Relaxed structures from a DFT study of an adlayer of CH3C on Al-terminated Al3Ta(110)

They can include metastable forms and reference structures, such as a clean host or a free molecule. Learned potentials proposed many of the starting structures, and made any amorphous part.

A slab (Al66C2H3Ta18), relaxed in rev-vdW-DF2 with the first 48 atoms held:
89
Lattice="10.8783 0 0 -2.7196 12.8247 0 0 0 25" pbc="T T F"
Al 1.36 2.138 6
Al 4.079 2.138 6
Al 6.799 2.138 6
Al 9.518 2.138 6
Al -1.36 6.412 6
Al 1.36 6.412 6
Al 4.079 6.412 6
Al 6.799 6.412 6
Al -1.36 10.687 6
Al 1.36 10.687 6
Al 4.079 10.687 6
Al 6.799 10.687 6
Al 0 0 7.36
Ta 2.72 0 7.36
Al 5.439 0 7.36
Ta 8.159 0 7.36
Ta 0 4.275 7.36
Al 2.72 4.275 7.36
Ta 5.439 4.275 7.36
Al 8.159 4.275 7.36
Al 0 8.55 7.36
Ta 2.72 8.55 7.36
Al 5.439 8.55 7.36
Ta 8.159 8.55 7.36
Al 1.36 2.138 8.72
Al 4.079 2.138 8.72
Al 6.799 2.138 8.72
Al 9.518 2.138 8.72
Al -1.36 6.412 8.72
Al 1.36 6.412 8.72
Al 4.079 6.412 8.72
Al 6.799 6.412 8.72
Al -1.36 10.687 8.72
Al 1.36 10.687 8.72
Al 4.079 10.687 8.72
Al 6.799 10.687 8.72
Ta 0 0 10.079
Al 2.72 0 10.079
Ta 5.439 0 10.079
Al 8.159 0 10.079
Al 0 4.275 10.079
Ta 2.72 4.275 10.079
Al 5.439 4.275 10.079
Ta 8.159 4.275 10.079
Ta 0 8.55 10.079
Al 2.72 8.55 10.079
Ta 5.439 8.55 10.079
Al 8.159 8.55 10.079
Al 1.361 2.134 11.411
Al 4.078 2.133 11.412
Al 6.795 2.135 11.409
Al 9.521 2.136 11.409
Al 1.356 6.408 11.403
Al 4.083 6.408 11.402
Al -1.358 10.68 11.416
Al 1.36 10.686 11.407
Al 4.079 10.687 11.408
Al 6.798 10.681 11.416
Al 6.803 6.422 11.463
Al 9.515 6.422 11.462
Ta 8.159 0.003 12.791
Ta 0.004 4.267 12.78
Ta 5.433 4.272 12.782
Ta 2.722 8.557 12.774
Ta 0.001 12.815 12.783
Al 8.159 4.245 12.93
Ta 8.159 8.498 12.899
Al 5.437 0.006 12.992
Al 2.719 4.268 13.004
Al 0.024 8.543 12.966
Al 5.417 8.547 12.967
Al -2.717 12.809 13
Al 1.361 2.129 14.048
Al 1.397 6.412 14.046
Al 4.041 6.413 14.044
Al 1.357 10.693 14.047
Al 4.084 10.695 14.047
Al 4.079 2.136 14.052
Al 6.789 2.127 14.062
Al 9.529 2.121 14.057
Al -1.358 10.68 14.064
Al 6.799 10.683 14.066
Al -1.262 6.295 14.165
Al 6.7 6.296 14.167
C 8.158 7.421 14.852
C 8.161 8.035 16.24
H -1.83 8.684 16.388
H 7.279 8.689 16.389
H 8.159 7.286 17.05

A slab (Al66C2H3Ta18), relaxed in rev-vdW-DF2 with the first 48 atoms held:
89
Lattice="10.8783 0 0 -2.7196 12.8247 0 0 0 25" pbc="T T F"
Al 1.36 2.138 6
Al 4.079 2.138 6
Al 6.799 2.138 6
Al 9.518 2.138 6
Al -1.36 6.412 6
Al 1.36 6.412 6
Al 4.079 6.412 6
Al 6.799 6.412 6
Al -1.36 10.687 6
Al 1.36 10.687 6
Al 4.079 10.687 6
Al 6.799 10.687 6
Al 0 0 7.36
Ta 2.72 0 7.36
Al 5.439 0 7.36
Ta 8.159 0 7.36
Ta 0 4.275 7.36
Al 2.72 4.275 7.36
Ta 5.439 4.275 7.36
Al 8.159 4.275 7.36
Al 0 8.55 7.36
Ta 2.72 8.55 7.36
Al 5.439 8.55 7.36
Ta 8.159 8.55 7.36
Al 1.36 2.138 8.72
Al 4.079 2.138 8.72
Al 6.799 2.138 8.72
Al 9.518 2.138 8.72
Al -1.36 6.412 8.72
Al 1.36 6.412 8.72
Al 4.079 6.412 8.72
Al 6.799 6.412 8.72
Al -1.36 10.687 8.72
Al 1.36 10.687 8.72
Al 4.079 10.687 8.72
Al 6.799 10.687 8.72
Ta 0 0 10.079
Al 2.72 0 10.079
Ta 5.439 0 10.079
Al 8.159 0 10.079
Al 0 4.275 10.079
Ta 2.72 4.275 10.079
Al 5.439 4.275 10.079
Ta 8.159 4.275 10.079
Ta 0 8.55 10.079
Al 2.72 8.55 10.079
Ta 5.439 8.55 10.079
Al 8.159 8.55 10.079
Al 1.368 2.137 11.425
Al 4.071 2.131 11.41
Al 6.784 2.136 11.405
Al 9.522 2.134 11.403
Al -1.357 6.417 11.403
Al 1.368 6.409 11.427
Al 4.07 6.418 11.409
Al 6.784 6.417 11.404
Al -1.369 10.68 11.412
Al 1.356 10.689 11.411
Al 4.073 10.691 11.414
Al 6.788 10.688 11.415
Ta 8.143 0.037 12.798
Ta 5.366 4.276 12.779
Ta 8.14 8.519 12.8
Ta 2.715 8.561 12.777
Ta -0.008 12.805 12.778
Ta -0.014 4.273 12.861
Al 7.991 4.277 12.916
Al 2.686 4.274 13.033
Al 0.007 8.578 12.968
Al 5.418 8.571 13.002
Al 2.7 12.812 12.996
Al 8.164 12.786 12.971
Al 6.723 2.117 14.047
Al 6.723 6.438 14.045
Al 1.361 2.078 14.09
Al 4.037 2.127 14.052
Al 9.533 2.103 14.079
Al -1.346 6.445 14.086
Al 4.038 6.422 14.051
Al 1.358 6.466 14.09
Al -1.376 10.673 14.066
Al 1.357 10.685 14.058
Al 4.078 10.701 14.059
Al 6.783 10.689 14.069
C 9.397 4.272 14.369
C 9.263 4.27 15.889
H 8.219 4.277 16.249
H 9.771 3.388 16.34
H 9.786 5.143 16.341

A slab (Al66C8H12Ta18), relaxed in rev-vdW-DF2 with the first 48 atoms held:
104
Lattice="10.8783 0 0 -2.7196 12.8247 0 0 0 25" pbc="T T F"
Al 1.36 2.138 6
Al 4.079 2.138 6
Al 6.799 2.138 6
Al 9.518 2.138 6
Al -1.36 6.412 6
Al 1.36 6.412 6
Al 4.079 6.412 6
Al 6.799 6.412 6
Al -1.36 10.687 6
Al 1.36 10.687 6
Al 4.079 10.687 6
Al 6.799 10.687 6
Al 0 0 7.36
Ta 2.72 0 7.36
Al 5.439 0 7.36
Ta 8.159 0 7.36
Ta 0 4.275 7.36
Al 2.72 4.275 7.36
Ta 5.439 4.275 7.36
Al 8.159 4.275 7.36
Al 0 8.55 7.36
Ta 2.72 8.55 7.36
Al 5.439 8.55 7.36
Ta 8.159 8.55 7.36
Al 1.36 2.138 8.72
Al 4.079 2.138 8.72
Al 6.799 2.138 8.72
Al 9.518 2.138 8.72
Al -1.36 6.412 8.72
Al 1.36 6.412 8.72
Al 4.079 6.412 8.72
Al 6.799 6.412 8.72
Al -1.36 10.687 8.72
Al 1.36 10.687 8.72
Al 4.079 10.687 8.72
Al 6.799 10.687 8.72
Ta 0 0 10.079
Al 2.72 0 10.079
Ta 5.439 0 10.079
Al 8.159 0 10.079
Al 0 4.275 10.079
Ta 2.72 4.275 10.079
Al 5.439 4.275 10.079
Ta 8.159 4.275 10.079
Ta 0 8.55 10.079
Al 2.72 8.55 10.079
Ta 5.439 8.55 10.079
Al 8.159 8.55 10.079
Al 1.354 2.128 11.409
Al 4.085 2.124 11.409
Al 6.802 2.122 11.449
Al -1.362 6.42 11.441
Al 1.362 6.416 11.438
Al 4.073 6.419 11.438
Al 6.799 6.419 11.442
Al 4.077 10.683 11.407
Al 6.799 10.681 11.409
Al 9.511 2.123 11.45
Al -1.356 10.687 11.458
Al 1.354 10.69 11.454
Ta 0.001 4.279 12.773
Ta 5.43 4.268 12.766
Ta 8.157 0.046 12.875
Al 2.721 4.227 12.92
Al 8.149 4.27 12.859
Al -0.003 8.539 12.872
Ta 2.715 8.502 12.876
Al 5.437 8.542 12.931
Ta 8.158 8.496 12.877
Ta -0.002 12.757 12.892
Al 2.717 12.821 12.927
Al 8.158 12.815 12.933
Al 1.388 2.126 14.076
Al 4.045 2.127 14.073
Al 4.125 6.297 14.135
Al 6.73 6.31 14.149
Al 4.11 10.695 14.064
Al 6.766 10.697 14.068
Al 9.634 2.249 14.171
Al 6.682 2.251 14.171
Al -1.311 6.273 14.169
Al 1.318 6.256 14.157
Al -1.457 10.571 14.176
Al 1.452 10.574 14.171
C 8.158 1.123 14.821
C 2.699 7.464 14.841
C -0.003 11.732 14.833
C 8.167 7.43 14.867
C 8.16 0.513 16.212
C 2.721 8.041 16.242
C 0.003 12.334 16.224
C 8.144 8.047 16.252
H 1.838 0.162 16.378
H 3.61 0.16 16.372
H 1.834 8.684 16.423
H 3.606 8.692 16.392
H 7.253 8.694 16.39
H 9.026 8.7 16.418
H 4.557 12.684 16.363
H 6.329 12.689 16.361
H 8.159 1.263 17.022
H 2.734 7.275 17.036
H 0.005 11.582 17.033
H 8.136 7.299 17.064

A slab (Al66C8H12Ta18), relaxed in rev-vdW-DF2 with the first 48 atoms held:
104
Lattice="10.8783 0 0 -2.7196 12.8247 0 0 0 25" pbc="T T F"
Al 1.36 2.138 6
Al 4.079 2.138 6
Al 6.799 2.138 6
Al 9.518 2.138 6
Al -1.36 6.412 6
Al 1.36 6.412 6
Al 4.079 6.412 6
Al 6.799 6.412 6
Al -1.36 10.687 6
Al 1.36 10.687 6
Al 4.079 10.687 6
Al 6.799 10.687 6
Al 0 0 7.36
Ta 2.72 0 7.36
Al 5.439 0 7.36
Ta 8.159 0 7.36
Ta 0 4.275 7.36
Al 2.72 4.275 7.36
Ta 5.439 4.275 7.36
Al 8.159 4.275 7.36
Al 0 8.55 7.36
Ta 2.72 8.55 7.36
Al 5.439 8.55 7.36
Ta 8.159 8.55 7.36
Al 1.36 2.138 8.72
Al 4.079 2.138 8.72
Al 6.799 2.138 8.72
Al 9.518 2.138 8.72
Al -1.36 6.412 8.72
Al 1.36 6.412 8.72
Al 4.079 6.412 8.72
Al 6.799 6.412 8.72
Al -1.36 10.687 8.72
Al 1.36 10.687 8.72
Al 4.079 10.687 8.72
Al 6.799 10.687 8.72
Ta 0 0 10.079
Al 2.72 0 10.079
Ta 5.439 0 10.079
Al 8.159 0 10.079
Al 0 4.275 10.079
Ta 2.72 4.275 10.079
Al 5.439 4.275 10.079
Ta 8.159 4.275 10.079
Ta 0 8.55 10.079
Al 2.72 8.55 10.079
Ta 5.439 8.55 10.079
Al 8.159 8.55 10.079
Al 1.368 2.138 11.448
Al 6.8 2.147 11.405
Al 9.521 2.14 11.402
Al 1.357 6.416 11.393
Al 9.514 6.422 11.399
Al 1.357 10.7 11.397
Al 4.082 10.701 11.449
Al 4.073 2.139 11.461
Al 4.082 6.407 11.454
Al 6.793 6.403 11.46
Al -1.366 10.685 11.461
Al 6.8 10.694 11.469
Ta -0.005 4.271 12.756
Ta 2.702 8.544 12.758
Al 0 0.04 12.883
Al 5.438 0.039 12.929
Ta 2.723 0.073 12.88
Al 2.698 4.306 12.904
Ta 5.439 4.34 12.883
Al 5.419 8.534 12.854
Ta 8.161 8.604 12.901
Ta 5.437 12.788 12.885
Al 8.178 4.295 12.955
Al 0.018 8.557 12.95
Al -1.33 6.398 14.049
Al 1.301 6.419 14.048
Al 1.352 10.695 14.045
Al 6.815 2.158 14.061
Al 9.472 2.165 14.062
Al 1.247 2.279 14.182
Al 4.16 2.255 14.169
Al 3.958 6.542 14.19
Al 6.89 6.485 14.162
Al 3.941 10.53 14.185
Al 6.791 10.698 14.191
Al -1.259 10.816 14.165
C 2.689 1.122 14.84
C 5.29 11.791 14.841
C 5.397 5.423 14.87
C 8.257 9.581 14.865
C 2.696 0.526 16.236
C 5.259 12.389 16.233
C 5.415 4.793 16.251
C 8.269 9.012 16.267
H 7.069 0.186 16.369
H 8.839 0.243 16.399
H 4.531 4.139 16.409
H 6.303 4.143 16.39
H 7.397 8.349 16.443
H -1.71 8.382 16.425
H -0.913 12.709 16.408
H 0.859 12.696 16.386
H 2.708 1.285 17.038
H 5.266 11.635 17.04
H 5.418 5.537 17.068
H 8.265 9.782 17.058

A slab (Al66C8H12Ta18), relaxed in rev-vdW-DF2 with the first 48 atoms held:
104
Lattice="10.8783 0 0 -2.7196 12.8247 0 0 0 25" pbc="T T F"
Al 1.36 2.138 6
Al 4.079 2.138 6
Al 6.799 2.138 6
Al 9.518 2.138 6
Al -1.36 6.412 6
Al 1.36 6.412 6
Al 4.079 6.412 6
Al 6.799 6.412 6
Al -1.36 10.687 6
Al 1.36 10.687 6
Al 4.079 10.687 6
Al 6.799 10.687 6
Al 0 0 7.36
Ta 2.72 0 7.36
Al 5.439 0 7.36
Ta 8.159 0 7.36
Ta 0 4.275 7.36
Al 2.72 4.275 7.36
Ta 5.439 4.275 7.36
Al 8.159 4.275 7.36
Al 0 8.55 7.36
Ta 2.72 8.55 7.36
Al 5.439 8.55 7.36
Ta 8.159 8.55 7.36
Al 1.36 2.138 8.72
Al 4.079 2.138 8.72
Al 6.799 2.138 8.72
Al 9.518 2.138 8.72
Al -1.36 6.412 8.72
Al 1.36 6.412 8.72
Al 4.079 6.412 8.72
Al 6.799 6.412 8.72
Al -1.36 10.687 8.72
Al 1.36 10.687 8.72
Al 4.079 10.687 8.72
Al 6.799 10.687 8.72
Ta 0 0 10.079
Al 2.72 0 10.079
Ta 5.439 0 10.079
Al 8.159 0 10.079
Al 0 4.275 10.079
Ta 2.72 4.275 10.079
Al 5.439 4.275 10.079
Ta 8.159 4.275 10.079
Ta 0 8.55 10.079
Al 2.72 8.55 10.079
Ta 5.439 8.55 10.079
Al 8.159 8.55 10.079
Al 1.357 2.132 11.449
Al 6.793 2.138 11.437
Al 9.523 2.139 11.441
Al 1.359 6.398 11.399
Al 4.077 6.395 11.401
Al 4.079 10.676 11.396
Al 6.8 10.668 11.404
Al 4.085 2.131 11.45
Al 6.802 6.412 11.463
Al 9.512 6.408 11.459
Al -1.352 10.676 11.46
Al 1.35 10.684 11.452
Ta 8.159 0.002 12.767
Ta 2.722 8.539 12.759
Ta 0.002 4.219 12.89
Al 2.723 4.238 12.927
Ta 5.441 4.21 12.884
Al 8.158 4.268 12.876
Al 0.018 8.517 12.9
Ta 8.156 8.484 12.894
Ta -0.002 12.756 12.881
Al 2.735 12.775 12.895
Al 8.145 12.772 12.9
Al 5.419 8.52 12.961
Al 1.407 2.032 14.149
Al 1.407 6.409 14.061
Al 4.048 6.416 14.053
Al 4.132 10.67 14.054
Al 6.763 10.673 14.069
Al 4.028 2.031 14.15
Al 6.844 1.983 14.158
Al 9.477 1.972 14.167
Al -1.269 6.29 14.19
Al 6.705 6.318 14.172
Al 1.465 10.549 14.176
Al -1.444 10.569 14.175
C -0.037 3.18 14.86
C 5.468 3.181 14.854
C 8.172 7.422 14.873
C 0.024 11.676 14.863
C 5.465 3.773 16.249
C -0.025 3.768 16.256
C 8.165 8.038 16.259
C 0.019 12.286 16.252
H 1.854 0.112 16.407
H 3.625 0.11 16.411
H -0.919 4.401 16.433
H 0.854 4.428 16.406
H 4.585 4.431 16.401
H 6.358 4.41 16.417
H -1.827 8.684 16.421
H 7.28 8.692 16.405
H 5.451 3.013 17.049
H -0.004 3.006 17.055
H 8.157 7.288 17.07
H 0.017 11.534 17.06

A slab (Al66C8H12Ta18), relaxed in rev-vdW-DF2 with the first 48 atoms held:
104
Lattice="10.8783 0 0 -2.7196 12.8247 0 0 0 25" pbc="T T F"
Al 1.36 2.138 6
Al 4.079 2.138 6
Al 6.799 2.138 6
Al 9.518 2.138 6
Al -1.36 6.412 6
Al 1.36 6.412 6
Al 4.079 6.412 6
Al 6.799 6.412 6
Al -1.36 10.687 6
Al 1.36 10.687 6
Al 4.079 10.687 6
Al 6.799 10.687 6
Al 0 0 7.36
Ta 2.72 0 7.36
Al 5.439 0 7.36
Ta 8.159 0 7.36
Ta 0 4.275 7.36
Al 2.72 4.275 7.36
Ta 5.439 4.275 7.36
Al 8.159 4.275 7.36
Al 0 8.55 7.36
Ta 2.72 8.55 7.36
Al 5.439 8.55 7.36
Ta 8.159 8.55 7.36
Al 1.36 2.138 8.72
Al 4.079 2.138 8.72
Al 6.799 2.138 8.72
Al 9.518 2.138 8.72
Al -1.36 6.412 8.72
Al 1.36 6.412 8.72
Al 4.079 6.412 8.72
Al 6.799 6.412 8.72
Al -1.36 10.687 8.72
Al 1.36 10.687 8.72
Al 4.079 10.687 8.72
Al 6.799 10.687 8.72
Ta 0 0 10.079
Al 2.72 0 10.079
Ta 5.439 0 10.079
Al 8.159 0 10.079
Al 0 4.275 10.079
Ta 2.72 4.275 10.079
Al 5.439 4.275 10.079
Ta 8.159 4.275 10.079
Ta 0 8.55 10.079
Al 2.72 8.55 10.079
Ta 5.439 8.55 10.079
Al 8.159 8.55 10.079
Al 4.074 2.12 11.45
Al 6.796 2.127 11.398
Al 1.358 6.405 11.407
Al 4.082 6.409 11.397
Al -1.364 10.674 11.406
Al 1.357 10.684 11.398
Al 1.361 2.135 11.47
Al 9.526 2.132 11.457
Al -1.362 6.419 11.457
Al 6.806 6.419 11.454
Al 4.083 10.693 11.456
Al 6.788 10.681 11.457
Ta 5.446 4.279 12.759
Ta 2.714 8.545 12.754
Ta 2.716 0.028 12.88
Ta -0.003 4.217 12.895
Al 2.742 4.302 12.913
Al 8.14 4.269 12.902
Al 5.415 8.514 12.91
Ta 8.157 8.499 12.875
Al 2.714 12.797 12.926
Ta 5.432 12.763 12.881
Al 8.153 12.766 12.886
Al 0.019 8.525 12.953
Al 1.327 10.668 14.048
Al 6.794 2.132 14.058
Al 1.387 6.437 14.067
Al 4.028 6.418 14.066
Al -1.334 10.656 14.07
Al 9.417 1.985 14.179
Al 1.373 2.162 14.182
Al 4.197 2.277 14.169
Al -1.271 6.336 14.154
Al 6.685 6.286 14.181
Al 6.88 10.542 14.19
Al 3.969 10.575 14.167
C 2.834 1.012 14.828
C 5.434 11.698 14.844
C -0.121 3.245 14.863
C 8.124 7.409 14.862
C 2.836 0.438 16.23
C 5.432 12.3 16.239
C -0.14 3.822 16.263
C 8.139 8.021 16.251
H 7.266 0.127 16.391
H 9.039 0.12 16.406
H 9.828 4.437 16.424
H 0.72 4.502 16.428
H 7.251 8.665 16.42
H 9.023 8.675 16.396
H -0.756 12.596 16.389
H 1.016 12.632 16.388
H 2.825 1.202 17.025
H 5.426 11.542 17.042
H -0.122 3.058 17.059
H 8.15 7.268 17.059

A slab (Al66C12H18Ta18), relaxed in rev-vdW-DF2 with the first 48 atoms held:
114
Lattice="10.8783 0 0 -2.7196 12.8247 0 0 0 25" pbc="T T F"
Al 1.36 2.138 6
Al 4.079 2.138 6
Al 6.799 2.138 6
Al 9.518 2.138 6
Al -1.36 6.412 6
Al 1.36 6.412 6
Al 4.079 6.412 6
Al 6.799 6.412 6
Al -1.36 10.687 6
Al 1.36 10.687 6
Al 4.079 10.687 6
Al 6.799 10.687 6
Al 0 0 7.36
Ta 2.72 0 7.36
Al 5.439 0 7.36
Ta 8.159 0 7.36
Ta 0 4.275 7.36
Al 2.72 4.275 7.36
Ta 5.439 4.275 7.36
Al 8.159 4.275 7.36
Al 0 8.55 7.36
Ta 2.72 8.55 7.36
Al 5.439 8.55 7.36
Ta 8.159 8.55 7.36
Al 1.36 2.138 8.72
Al 4.079 2.138 8.72
Al 6.799 2.138 8.72
Al 9.518 2.138 8.72
Al -1.36 6.412 8.72
Al 1.36 6.412 8.72
Al 4.079 6.412 8.72
Al 6.799 6.412 8.72
Al -1.36 10.687 8.72
Al 1.36 10.687 8.72
Al 4.079 10.687 8.72
Al 6.799 10.687 8.72
Ta 0 0 10.079
Al 2.72 0 10.079
Ta 5.439 0 10.079
Al 8.159 0 10.079
Al 0 4.275 10.079
Ta 2.72 4.275 10.079
Al 5.439 4.275 10.079
Ta 8.159 4.275 10.079
Ta 0 8.55 10.079
Al 2.72 8.55 10.079
Ta 5.439 8.55 10.079
Al 8.159 8.55 10.079
Al 1.353 2.123 11.444
Al 4.084 2.123 11.445
Al 6.792 2.123 11.444
Al 9.523 2.123 11.445
Al 1.365 6.398 11.445
Al 4.073 6.398 11.444
Al 6.804 6.398 11.445
Al 9.512 6.398 11.444
Al -1.355 10.673 11.445
Al 1.353 10.673 11.444
Al 4.084 10.673 11.445
Al 6.792 10.673 11.444
Ta -0.002 4.213 12.871
Al 2.719 4.225 12.873
Ta 5.437 4.213 12.871
Al 8.158 4.225 12.873
Al -0.001 8.5 12.873
Ta 2.717 8.488 12.871
Al 5.438 8.5 12.873
Ta 8.157 8.488 12.871
Ta -0.002 12.763 12.871
Al 2.719 12.775 12.873
Ta 5.437 12.762 12.871
Al 8.158 12.775 12.873
Al 1.399 2.013 14.164
Al 4.038 2.014 14.164
Al 6.838 2.013 14.164
Al 9.477 2.014 14.163
Al -1.321 6.288 14.164
Al 1.318 6.289 14.163
Al 4.119 6.288 14.164
Al 6.757 6.289 14.163
Al -1.401 10.564 14.163
Al 1.399 10.563 14.164
Al 4.038 10.564 14.163
Al 6.838 10.563 14.164
C -0.001 3.175 14.877
C 5.438 3.175 14.877
C 2.718 7.45 14.878
C 8.158 7.45 14.877
C -0.001 11.725 14.878
C 5.438 11.725 14.878
C -0.001 3.779 16.267
C 5.44 3.779 16.267
C 2.718 8.054 16.267
C 8.158 8.053 16.267
C -0.002 12.328 16.267
C 5.437 12.329 16.267
H 3.606 0.149 16.431
H 9.045 0.149 16.431
H 1.832 0.154 16.427
H 7.272 0.155 16.426
H -0.887 4.427 16.428
H 0.886 4.427 16.429
H 4.553 4.427 16.428
H 6.327 4.426 16.428
H -1.833 8.7 16.43
H 1.832 8.703 16.428
H 3.606 8.7 16.43
H 7.272 8.703 16.427
H 0 3.022 17.071
H 5.439 3.022 17.071
H 2.717 7.297 17.071
H 8.156 7.297 17.071
H -0.006 11.572 17.071
H 5.433 11.572 17.071

A slab (Al66C12H18Ta18), relaxed in rev-vdW-DF2 with the first 48 atoms held:
114
Lattice="10.8783 0 0 -2.7196 12.8247 0 0 0 25" pbc="T T F"
Al 1.36 2.138 6
Al 4.079 2.138 6
Al 6.799 2.138 6
Al 9.518 2.138 6
Al -1.36 6.412 6
Al 1.36 6.412 6
Al 4.079 6.412 6
Al 6.799 6.412 6
Al -1.36 10.687 6
Al 1.36 10.687 6
Al 4.079 10.687 6
Al 6.799 10.687 6
Al 0 0 7.36
Ta 2.72 0 7.36
Al 5.439 0 7.36
Ta 8.159 0 7.36
Ta 0 4.275 7.36
Al 2.72 4.275 7.36
Ta 5.439 4.275 7.36
Al 8.159 4.275 7.36
Al 0 8.55 7.36
Ta 2.72 8.55 7.36
Al 5.439 8.55 7.36
Ta 8.159 8.55 7.36
Al 1.36 2.138 8.72
Al 4.079 2.138 8.72
Al 6.799 2.138 8.72
Al 9.518 2.138 8.72
Al -1.36 6.412 8.72
Al 1.36 6.412 8.72
Al 4.079 6.412 8.72
Al 6.799 6.412 8.72
Al -1.36 10.687 8.72
Al 1.36 10.687 8.72
Al 4.079 10.687 8.72
Al 6.799 10.687 8.72
Ta 0 0 10.079
Al 2.72 0 10.079
Ta 5.439 0 10.079
Al 8.159 0 10.079
Al 0 4.275 10.079
Ta 2.72 4.275 10.079
Al 5.439 4.275 10.079
Ta 8.159 4.275 10.079
Ta 0 8.55 10.079
Al 2.72 8.55 10.079
Ta 5.439 8.55 10.079
Al 8.159 8.55 10.079
Al 6.799 2.137 11.391
Al -1.359 6.412 11.391
Al 1.36 10.687 11.391
Al 1.36 2.137 11.463
Al 4.074 2.125 11.455
Al 9.524 2.15 11.455
Al 1.366 6.425 11.455
Al 4.08 6.412 11.463
Al 6.794 6.4 11.455
Al -1.365 10.675 11.455
Al 4.085 10.7 11.455
Al 6.799 10.687 11.463
Al 0.001 0 12.849
Al 2.721 4.275 12.848
Al 5.44 8.55 12.848
Al 5.44 0 12.906
Ta 2.728 0.051 12.877
Ta -0.006 4.225 12.877
Ta 5.447 4.325 12.877
Al 8.16 4.275 12.906
Ta 2.713 8.499 12.877
Al 0.001 8.55 12.907
Ta 8.167 8.6 12.877
Ta 5.433 12.774 12.877
Al 6.8 2.137 14.042
Al -1.359 6.412 14.042
Al 1.361 10.688 14.042
Al 9.405 2.04 14.17
Al 1.361 2.138 14.197
Al 4.195 2.235 14.17
Al 1.246 6.315 14.17
Al 4.08 6.412 14.197
Al 6.915 6.51 14.17
Al 3.966 10.59 14.17
Al 6.8 10.686 14.197
Al -1.244 10.785 14.17
C 2.827 1.021 14.862
C -0.105 3.255 14.862
C 5.546 5.295 14.862
C 2.615 7.53 14.862
C 8.267 9.57 14.862
C 5.335 11.805 14.862
C 2.816 0.441 16.261
C -0.095 3.836 16.26
C 5.537 4.715 16.26
C 2.626 8.111 16.26
C 8.258 8.99 16.26
C 5.348 12.384 16.261
H 7.179 0.206 16.423
H 8.953 0.207 16.431
H 4.654 4.064 16.431
H 6.427 4.072 16.422
H 0.789 4.485 16.43
H 9.894 4.479 16.422
H -1.729 8.347 16.421
H 7.376 8.338 16.431
H 1.736 8.754 16.422
H 3.509 8.761 16.43
H -0.788 12.618 16.432
H 0.985 12.62 16.423
H 2.819 1.208 17.055
H -0.097 3.07 17.056
H 5.539 5.481 17.056
H 2.625 7.345 17.056
H 8.259 9.755 17.056
H 5.344 11.618 17.055

A slab (Al66C12H18Ta18), relaxed in rev-vdW-DF2 with the first 48 atoms held:
114
Lattice="10.8783 0 0 -2.7196 12.8247 0 0 0 25" pbc="T T F"
Al 1.36 2.138 6
Al 4.079 2.138 6
Al 6.799 2.138 6
Al 9.518 2.138 6
Al -1.36 6.412 6
Al 1.36 6.412 6
Al 4.079 6.412 6
Al 6.799 6.412 6
Al -1.36 10.687 6
Al 1.36 10.687 6
Al 4.079 10.687 6
Al 6.799 10.687 6
Al 0 0 7.36
Ta 2.72 0 7.36
Al 5.439 0 7.36
Ta 8.159 0 7.36
Ta 0 4.275 7.36
Al 2.72 4.275 7.36
Ta 5.439 4.275 7.36
Al 8.159 4.275 7.36
Al 0 8.55 7.36
Ta 2.72 8.55 7.36
Al 5.439 8.55 7.36
Ta 8.159 8.55 7.36
Al 1.36 2.138 8.72
Al 4.079 2.138 8.72
Al 6.799 2.138 8.72
Al 9.518 2.138 8.72
Al -1.36 6.412 8.72
Al 1.36 6.412 8.72
Al 4.079 6.412 8.72
Al 6.799 6.412 8.72
Al -1.36 10.687 8.72
Al 1.36 10.687 8.72
Al 4.079 10.687 8.72
Al 6.799 10.687 8.72
Ta 0 0 10.079
Al 2.72 0 10.079
Ta 5.439 0 10.079
Al 8.159 0 10.079
Al 0 4.275 10.079
Ta 2.72 4.275 10.079
Al 5.439 4.275 10.079
Ta 8.159 4.275 10.079
Ta 0 8.55 10.079
Al 2.72 8.55 10.079
Ta 5.439 8.55 10.079
Al 8.159 8.55 10.079
Al 1.359 2.127 11.442
Al 4.08 2.126 11.443
Al -1.361 6.414 11.443
Al 1.359 6.412 11.438
Al 4.076 6.412 11.442
Al 6.802 6.415 11.448
Al 4.082 10.668 11.396
Al 6.796 10.668 11.397
Al 6.795 2.122 11.461
Al 9.519 2.123 11.462
Al -1.354 10.676 11.456
Al 1.352 10.677 11.454
Al 2.721 4.289 12.846
Al 8.155 4.285 12.846
Ta 8.158 0.017 12.891
Ta 0.014 4.236 12.891
Ta 5.42 4.226 12.894
Al 0.001 8.525 12.881
Ta 2.721 8.5 12.865
Al 5.439 8.51 12.922
Ta 8.158 8.496 12.864
Ta 0 12.752 12.863
Al 2.718 12.752 12.869
Al 8.159 12.756 12.875
Al 4.021 1.986 14.149
Al 4.134 6.343 14.149
Al 4.112 10.651 14.063
Al 6.771 10.653 14.066
Al 1.414 1.984 14.154
Al 6.786 2.183 14.185
Al 9.537 2.178 14.183
Al -1.308 6.317 14.17
Al 1.318 6.309 14.165
Al 6.741 6.354 14.152
Al -1.442 10.569 14.179
Al 1.441 10.567 14.179
C 8.157 0.957 14.854
C 0.132 3.267 14.88
C 5.307 3.269 14.876
C 2.709 7.462 14.877
C 8.174 7.464 14.879
C 0 11.71 14.862
C 8.162 0.406 16.262
C 0.147 3.82 16.289
C 5.285 3.82 16.286
C 2.716 8.079 16.259
C 8.166 8.089 16.258
C 0.002 12.31 16.256
H 1.834 0.13 16.424
H 3.608 0.133 16.421
H -1.825 8.737 16.418
H 1.824 8.72 16.424
H 3.598 8.736 16.403
H 7.28 8.741 16.401
H 4.558 12.582 16.432
H 6.33 12.587 16.428
H 1.055 4.434 16.463
H 4.37 4.423 16.46
H -0.717 4.49 16.476
H 6.142 4.5 16.47
H 8.161 1.182 17.046
H 0.134 3.04 17.07
H 5.307 3.038 17.065
H 2.729 7.329 17.07
H 8.16 7.344 17.073
H 0.004 11.551 17.059
